Relaxed structures from a DFT study of the Cu vacancy on fcc Cu(311)

They can include metastable forms and reference structures, such as a clean host or a free molecule. Learned potentials proposed many of the starting structures, and made any amorphous part.

A slab (Cu107), relaxed in r2SCAN with the first 48 atoms held:
107
Lattice="7.5851 8.3857 0 -7.5851 8.3857 0 0 0 24" pbc="T T F"
Cu 0 1.525 6.5
Cu -3.793 5.718 6.5
Cu -1.264 5.718 6.5
Cu 1.264 5.718 6.5
Cu 3.793 5.718 6.5
Cu -5.057 9.91 6.5
Cu -2.528 9.91 6.5
Cu 0 9.91 6.5
Cu 2.528 9.91 6.5
Cu 5.057 9.91 6.5
Cu -1.264 14.103 6.5
Cu 1.264 14.103 6.5
Cu -1.264 3.43 7.578
Cu 1.264 3.431 7.578
Cu -5.057 7.623 7.578
Cu -2.528 7.623 7.578
Cu 0 7.623 7.578
Cu 2.528 7.623 7.578
Cu 5.057 7.623 7.578
Cu -3.793 11.816 7.578
Cu -1.264 11.816 7.578
Cu 1.264 11.816 7.578
Cu 3.793 11.816 7.578
Cu 0 16.009 7.578
Cu -2.528 5.336 8.656
Cu 0 5.336 8.656
Cu 2.528 5.336 8.656
Cu -6.321 9.529 8.656
Cu -3.793 9.529 8.656
Cu -1.264 9.529 8.656
Cu 1.264 9.529 8.656
Cu 3.793 9.529 8.656
Cu 6.321 9.529 8.656
Cu -2.528 13.722 8.656
Cu 0 13.722 8.656
Cu 2.528 13.722 8.656
Cu -2.528 3.049 9.734
Cu 0 3.049 9.734
Cu 2.528 3.049 9.734
Cu -6.321 7.242 9.734
Cu -3.793 7.242 9.734
Cu -1.264 7.242 9.734
Cu 1.264 7.242 9.734
Cu 3.793 7.242 9.734
Cu 6.321 7.242 9.734
Cu -2.528 11.435 9.734
Cu 0 11.435 9.734
Cu 2.528 11.435 9.734
Cu 0.004 0.77 10.81
Cu -3.793 4.966 10.808
Cu -1.266 4.966 10.808
Cu 1.264 4.96 10.808
Cu 3.793 4.96 10.808
Cu -5.057 9.153 10.814
Cu -2.533 9.156 10.81
Cu -0.001 9.158 10.809
Cu 2.528 9.156 10.806
Cu 5.058 9.158 10.809
Cu -1.262 13.351 10.808
Cu 1.265 13.351 10.808
Cu -1.269 2.683 11.892
Cu 1.263 2.67 11.902
Cu -5.056 6.885 11.905
Cu -2.528 6.88 11.897
Cu 0.002 6.875 11.897
Cu 2.529 6.872 11.898
Cu 5.056 6.875 11.897
Cu -3.792 11.056 11.901
Cu -1.26 11.069 11.893
Cu 1.267 11.071 11.901
Cu 3.789 11.071 11.9
Cu 0.001 15.266 11.896
Cu -2.525 4.605 12.957
Cu 0 4.606 12.954
Cu 2.529 4.6 12.954
Cu -6.294 8.785 13.001
Cu -3.821 8.786 13.003
Cu -1.267 8.802 12.951
Cu 1.266 8.801 12.953
Cu 3.791 8.802 12.953
Cu 6.324 8.802 12.951
Cu -2.528 12.992 12.954
Cu -0.004 12.99 12.957
Cu 2.528 13.001 12.96
Cu 0.002 2.291 14.073
Cu -3.793 6.511 14.056
Cu -1.262 6.478 14.091
Cu 1.267 6.475 14.089
Cu 3.792 6.476 14.089
Cu -5.057 10.659 14.074
Cu -2.531 10.677 14.073
Cu 0.002 10.678 14.095
Cu 2.528 10.685 14.097
Cu 5.053 10.679 14.094
Cu -1.264 14.864 14.091
Cu 1.268 14.895 14.056
Cu -3.791 4.218 15.007
Cu -1.259 4.191 15.01
Cu 1.267 4.183 15.005
Cu -2.471 8.398 14.99
Cu 0.021 8.384 15.007
Cu 2.53 8.388 15.006
Cu 5.04 8.385 15.007
Cu 7.532 8.397 14.99
Cu -3.797 12.57 15.005
Cu -1.27 12.577 15.011
Cu 1.261 12.603 15.006

A slab (Cu107), relaxed in r2SCAN with the first 48 atoms held:
107
Lattice="7.5851 8.3857 0 -7.5851 8.3857 0 0 0 24" pbc="T T F"
Cu 0 1.525 6.5
Cu -3.793 5.718 6.5
Cu -1.264 5.718 6.5
Cu 1.264 5.718 6.5
Cu 3.793 5.718 6.5
Cu -5.057 9.91 6.5
Cu -2.528 9.91 6.5
Cu 0 9.91 6.5
Cu 2.528 9.91 6.5
Cu 5.057 9.91 6.5
Cu -1.264 14.103 6.5
Cu 1.264 14.103 6.5
Cu -1.264 3.43 7.578
Cu 1.264 3.431 7.578
Cu -5.057 7.623 7.578
Cu -2.528 7.623 7.578
Cu 0 7.623 7.578
Cu 2.528 7.623 7.578
Cu 5.057 7.623 7.578
Cu -3.793 11.816 7.578
Cu -1.264 11.816 7.578
Cu 1.264 11.816 7.578
Cu 3.793 11.816 7.578
Cu 0 16.009 7.578
Cu -2.528 5.336 8.656
Cu 0 5.336 8.656
Cu 2.528 5.336 8.656
Cu -6.321 9.529 8.656
Cu -3.793 9.529 8.656
Cu -1.264 9.529 8.656
Cu 1.264 9.529 8.656
Cu 3.793 9.529 8.656
Cu 6.321 9.529 8.656
Cu -2.528 13.722 8.656
Cu 0 13.722 8.656
Cu 2.528 13.722 8.656
Cu -2.528 3.049 9.734
Cu 0 3.049 9.734
Cu 2.528 3.049 9.734
Cu -6.321 7.242 9.734
Cu -3.793 7.242 9.734
Cu -1.264 7.242 9.734
Cu 1.264 7.242 9.734
Cu 3.793 7.242 9.734
Cu 6.321 7.242 9.734
Cu -2.528 11.435 9.734
Cu 0 11.435 9.734
Cu 2.528 11.435 9.734
Cu 0 0.77 10.809
Cu -3.791 4.963 10.808
Cu -1.266 4.963 10.808
Cu 1.263 4.962 10.808
Cu 3.792 4.962 10.806
Cu -5.055 9.16 10.81
Cu -2.529 9.163 10.809
Cu -0.002 9.16 10.81
Cu 2.528 9.155 10.809
Cu 5.057 9.157 10.809
Cu -1.264 13.348 10.806
Cu 1.265 13.348 10.808
Cu -1.265 2.682 11.902
Cu 1.263 2.681 11.896
Cu -5.056 6.873 11.893
Cu -2.529 6.881 11.895
Cu -0.002 6.873 11.893
Cu 2.528 6.87 11.901
Cu 5.057 6.875 11.896
Cu -3.779 11.064 11.912
Cu -1.278 11.064 11.912
Cu 1.265 11.066 11.895
Cu 3.793 11.067 11.902
Cu 0 15.255 11.901
Cu 2.535 4.59 12.949
Cu -3.789 8.813 12.947
Cu -1.27 8.813 12.947
Cu -2.529 12.982 12.939
Cu -0.006 12.976 12.949
Cu -2.529 4.618 12.959
Cu -0.003 4.614 12.958
Cu -6.32 8.794 12.955
Cu 1.263 8.794 12.954
Cu 3.793 8.793 12.958
Cu 6.321 8.793 12.958
Cu 2.531 13 12.958
Cu -0.003 2.286 14.093
Cu -3.785 6.511 14.094
Cu -1.273 6.512 14.093
Cu 1.259 6.476 14.084
Cu 3.795 6.459 14.093
Cu -5.051 10.663 14.063
Cu -0.006 10.663 14.062
Cu 2.531 10.672 14.092
Cu 5.057 10.679 14.096
Cu -1.267 14.845 14.094
Cu 1.268 14.862 14.084
Cu -3.799 4.208 15.005
Cu -1.258 4.208 15.005
Cu 1.28 4.181 15
Cu -5.06 8.396 15.004
Cu 0.004 8.396 15.003
Cu 2.532 8.375 15.005
Cu 5.056 8.378 15.007
Cu -2.53 8.469 14.972
Cu -3.77 12.535 14.965
Cu -1.286 12.535 14.965
Cu 1.249 12.566 15.001
Cu -0.004 16.761 15.006

A slab (Cu164), relaxed in r2SCAN with the first 90 atoms held:
164
Lattice="-6.3209 12.5785 0 -12.6418 0 0 0 0 26" pbc="T T F"
Cu -11.378 1.906 6.5
Cu -8.849 1.906 6.5
Cu -6.321 1.906 6.5
Cu -3.793 1.906 6.5
Cu -1.264 1.906 6.5
Cu -15.17 6.099 6.5
Cu -12.642 6.099 6.5
Cu -10.114 6.099 6.5
Cu -7.585 6.099 6.5
Cu -5.057 6.099 6.5
Cu -16.434 10.292 6.5
Cu -13.906 10.292 6.5
Cu -11.378 10.292 6.5
Cu -8.849 10.292 6.5
Cu -6.321 10.292 6.5
Cu -12.642 3.812 7.578
Cu -10.114 3.812 7.578
Cu -7.585 3.812 7.578
Cu -5.057 3.812 7.578
Cu -2.528 3.812 7.578
Cu -16.434 8.005 7.578
Cu -13.906 8.005 7.578
Cu -11.378 8.005 7.578
Cu -8.849 8.005 7.578
Cu -6.321 8.005 7.578
Cu -17.699 12.197 7.578
Cu -15.17 12.197 7.578
Cu -12.642 12.197 7.578
Cu -10.114 12.197 7.578
Cu -7.585 12.197 7.578
Cu -12.642 1.525 8.656
Cu -10.114 1.525 8.656
Cu -7.585 1.525 8.656
Cu -5.057 1.525 8.656
Cu -2.528 1.525 8.656
Cu -13.906 5.718 8.656
Cu -11.378 5.718 8.656
Cu -8.849 5.718 8.656
Cu -6.321 5.718 8.656
Cu -3.793 5.718 8.656
Cu -15.17 9.91 8.656
Cu -12.642 9.91 8.656
Cu -10.114 9.91 8.656
Cu -7.585 9.91 8.656
Cu -5.057 9.91 8.656
Cu -13.906 3.43 9.734
Cu -11.378 3.43 9.734
Cu -8.849 3.43 9.734
Cu -6.321 3.43 9.734
Cu -3.793 3.43 9.734
Cu -15.17 7.623 9.734
Cu -12.642 7.623 9.734
Cu -10.114 7.623 9.734
Cu -7.585 7.623 9.734
Cu -5.057 7.623 9.734
Cu -16.434 11.816 9.734
Cu -13.906 11.816 9.734
Cu -11.378 11.816 9.734
Cu -8.849 11.816 9.734
Cu -6.321 11.816 9.734
Cu -11.378 1.143 10.812
Cu -8.849 1.143 10.812
Cu -6.321 1.143 10.812
Cu -3.793 1.143 10.812
Cu -1.264 1.143 10.812
Cu -15.17 5.336 10.812
Cu -12.642 5.336 10.812
Cu -10.114 5.336 10.812
Cu -7.585 5.336 10.812
Cu -5.057 5.336 10.812
Cu -16.434 9.529 10.812
Cu -13.906 9.529 10.812
Cu -11.378 9.529 10.812
Cu -8.849 9.529 10.812
Cu -6.321 9.529 10.812
Cu -12.642 3.049 11.891
Cu -10.114 3.049 11.891
Cu -7.585 3.049 11.891
Cu -5.057 3.049 11.891
Cu -2.528 3.049 11.891
Cu -13.906 7.242 11.891
Cu -11.378 7.242 11.891
Cu -8.849 7.242 11.891
Cu -6.321 7.242 11.891
Cu -3.793 7.242 11.891
Cu -17.699 11.435 11.891
Cu -15.17 11.435 11.891
Cu -12.642 11.435 11.891
Cu -10.114 11.435 11.891
Cu -7.585 11.435 11.891
Cu -12.644 0.767 12.957
Cu -10.114 0.76 12.96
Cu -7.585 0.76 12.96
Cu -5.054 0.767 12.957
Cu -2.528 0.764 12.959
Cu -13.907 4.958 12.958
Cu -11.379 4.957 12.96
Cu -8.849 4.954 12.959
Cu -6.319 4.957 12.96
Cu -3.791 4.959 12.958
Cu -15.17 9.148 12.966
Cu -12.646 9.149 12.96
Cu -5.052 9.149 12.96
Cu -10.116 9.15 12.958
Cu -7.582 9.15 12.958
Cu -13.908 2.677 14.046
Cu -11.378 2.671 14.044
Cu -8.849 2.667 14.045
Cu -6.321 2.671 14.044
Cu -3.791 2.677 14.046
Cu -12.643 6.87 14.042
Cu -10.114 6.863 14.043
Cu -7.584 6.863 14.043
Cu -5.055 6.87 14.042
Cu -16.434 11.048 14.049
Cu -13.906 11.048 14.049
Cu -11.374 11.062 14.039
Cu -8.849 11.06 14.044
Cu -6.324 11.062 14.039
Cu -15.17 6.877 14.05
Cu -11.379 0.408 15.1
Cu -8.849 0.401 15.102
Cu -6.319 0.407 15.1
Cu -3.792 0.41 15.104
Cu -1.264 0.41 15.104
Cu -12.639 4.596 15.102
Cu -10.114 4.593 15.102
Cu -7.585 4.593 15.102
Cu -5.059 4.596 15.101
Cu -2.528 4.608 15.104
Cu -16.406 8.778 15.146
Cu -13.933 8.778 15.146
Cu -11.382 8.793 15.094
Cu -8.849 8.791 15.093
Cu -6.316 8.793 15.093
Cu -12.645 2.288 16.235
Cu -10.114 2.276 16.235
Cu -7.585 2.276 16.235
Cu -5.053 2.288 16.235
Cu -2.528 2.297 16.235
Cu -13.91 6.503 16.198
Cu -11.38 6.469 16.231
Cu -8.849 6.467 16.224
Cu -6.318 6.47 16.231
Cu -3.788 6.503 16.198
Cu -15.17 10.647 16.22
Cu -17.697 10.67 16.215
Cu -12.642 10.669 16.215
Cu -10.112 10.669 16.231
Cu -7.586 10.669 16.231
Cu -13.904 4.215 17.148
Cu -3.794 4.215 17.148
Cu -12.59 8.389 17.131
Cu -10.099 8.376 17.144
Cu -7.599 8.377 17.144
Cu -5.107 8.39 17.13
Cu -18.96 12.575 17.15
Cu -16.431 12.561 17.147
Cu -13.908 12.56 17.147
Cu -11.38 12.574 17.15
Cu -2.528 0.003 17.151
Cu -11.375 4.186 17.154
Cu -8.849 4.184 17.153
Cu -6.323 4.186 17.154

A slab (Cu164), relaxed in r2SCAN with the first 90 atoms held:
164
Lattice="-6.3209 12.5785 0 -12.6418 0 0 0 0 26" pbc="T T F"
Cu -11.378 1.906 6.5
Cu -8.849 1.906 6.5
Cu -6.321 1.906 6.5
Cu -3.793 1.906 6.5
Cu -1.264 1.906 6.5
Cu -15.17 6.099 6.5
Cu -12.642 6.099 6.5
Cu -10.114 6.099 6.5
Cu -7.585 6.099 6.5
Cu -5.057 6.099 6.5
Cu -16.434 10.292 6.5
Cu -13.906 10.292 6.5
Cu -11.378 10.292 6.5
Cu -8.849 10.292 6.5
Cu -6.321 10.292 6.5
Cu -12.642 3.812 7.578
Cu -10.114 3.812 7.578
Cu -7.585 3.812 7.578
Cu -5.057 3.812 7.578
Cu -2.528 3.812 7.578
Cu -16.434 8.005 7.578
Cu -13.906 8.005 7.578
Cu -11.378 8.005 7.578
Cu -8.849 8.005 7.578
Cu -6.321 8.005 7.578
Cu -17.699 12.197 7.578
Cu -15.17 12.197 7.578
Cu -12.642 12.197 7.578
Cu -10.114 12.197 7.578
Cu -7.585 12.197 7.578
Cu -12.642 1.525 8.656
Cu -10.114 1.525 8.656
Cu -7.585 1.525 8.656
Cu -5.057 1.525 8.656
Cu -2.528 1.525 8.656
Cu -13.906 5.718 8.656
Cu -11.378 5.718 8.656
Cu -8.849 5.718 8.656
Cu -6.321 5.718 8.656
Cu -3.793 5.718 8.656
Cu -15.17 9.91 8.656
Cu -12.642 9.91 8.656
Cu -10.114 9.91 8.656
Cu -7.585 9.91 8.656
Cu -5.057 9.91 8.656
Cu -13.906 3.43 9.734
Cu -11.378 3.43 9.734
Cu -8.849 3.43 9.734
Cu -6.321 3.43 9.734
Cu -3.793 3.43 9.734
Cu -15.17 7.623 9.734
Cu -12.642 7.623 9.734
Cu -10.114 7.623 9.734
Cu -7.585 7.623 9.734
Cu -5.057 7.623 9.734
Cu -16.434 11.816 9.734
Cu -13.906 11.816 9.734
Cu -11.378 11.816 9.734
Cu -8.849 11.816 9.734
Cu -6.321 11.816 9.734
Cu -11.378 1.143 10.812
Cu -8.849 1.143 10.812
Cu -6.321 1.143 10.812
Cu -3.793 1.143 10.812
Cu -1.264 1.143 10.812
Cu -15.17 5.336 10.812
Cu -12.642 5.336 10.812
Cu -10.114 5.336 10.812
Cu -7.585 5.336 10.812
Cu -5.057 5.336 10.812
Cu -16.434 9.529 10.812
Cu -13.906 9.529 10.812
Cu -11.378 9.529 10.812
Cu -8.849 9.529 10.812
Cu -6.321 9.529 10.812
Cu -12.642 3.049 11.89
Cu -10.114 3.049 11.89
Cu -7.585 3.049 11.89
Cu -5.057 3.049 11.89
Cu -2.528 3.049 11.89
Cu -13.906 7.242 11.89
Cu -11.378 7.242 11.89
Cu -8.849 7.242 11.89
Cu -6.321 7.242 11.89
Cu -3.793 7.242 11.89
Cu -17.699 11.435 11.89
Cu -15.17 11.435 11.89
Cu -12.642 11.435 11.89
Cu -10.114 11.435 11.89
Cu -7.585 11.435 11.89
Cu -12.642 0.766 12.957
Cu -10.114 0.766 12.958
Cu -7.587 0.762 12.955
Cu -5.055 0.762 12.955
Cu -2.527 0.766 12.958
Cu -13.905 4.958 12.959
Cu -11.378 4.958 12.959
Cu -8.849 4.954 12.959
Cu -6.321 4.956 12.959
Cu -3.792 4.954 12.96
Cu -7.585 9.147 12.96
Cu -5.056 9.147 12.96
Cu -15.167 9.152 12.96
Cu -12.642 9.156 12.961
Cu -10.117 9.152 12.96
Cu -13.903 2.677 14.043
Cu -11.38 2.678 14.043
Cu -8.852 2.671 14.049
Cu -6.321 2.671 14.041
Cu -3.789 2.671 14.049
Cu -15.17 6.862 14.043
Cu -12.641 6.873 14.041
Cu -10.113 6.863 14.042
Cu -7.585 6.86 14.046
Cu -5.056 6.859 14.046
Cu -16.434 11.056 14.04
Cu -8.849 11.056 14.04
Cu -6.32 11.058 14.044
Cu -13.892 11.055 14.06
Cu -11.391 11.056 14.06
Cu -11.376 0.409 15.1
Cu -8.844 0.392 15.095
Cu -6.321 0.397 15.086
Cu -3.797 0.393 15.095
Cu -1.264 0.409 15.1
Cu -12.641 4.612 15.106
Cu -10.117 4.606 15.106
Cu -7.584 4.587 15.104
Cu -5.056 4.587 15.104
Cu -2.523 4.606 15.107
Cu -16.432 8.786 15.102
Cu -13.899 8.805 15.095
Cu -11.383 8.805 15.095
Cu -8.851 8.786 15.101
Cu -6.32 8.787 15.102
Cu -12.641 2.293 16.233
Cu -10.12 2.283 16.227
Cu -7.582 2.257 16.237
Cu -5.058 2.258 16.236
Cu -2.521 2.282 16.227
Cu -13.898 6.506 16.236
Cu -11.385 6.506 16.237
Cu -8.85 6.47 16.234
Cu -6.321 6.467 16.232
Cu -3.791 6.47 16.234
Cu -17.7 10.665 16.23
Cu -15.164 10.656 16.204
Cu -10.117 10.657 16.204
Cu -7.581 10.665 16.23
Cu -12.64 0.003 17.146
Cu -8.846 4.178 17.148
Cu -6.32 4.173 17.149
Cu -3.795 4.178 17.148
Cu -15.172 8.39 17.146
Cu -10.111 8.39 17.146
Cu -12.641 8.463 17.119
Cu -13.882 12.526 17.106
Cu -11.399 12.528 17.107
Cu -16.419 12.562 17.141
Cu -8.861 12.562 17.141
Cu -13.907 4.204 17.151
Cu -11.375 4.204 17.151
Cu -7.583 8.376 17.151
Cu -5.058 8.375 17.152
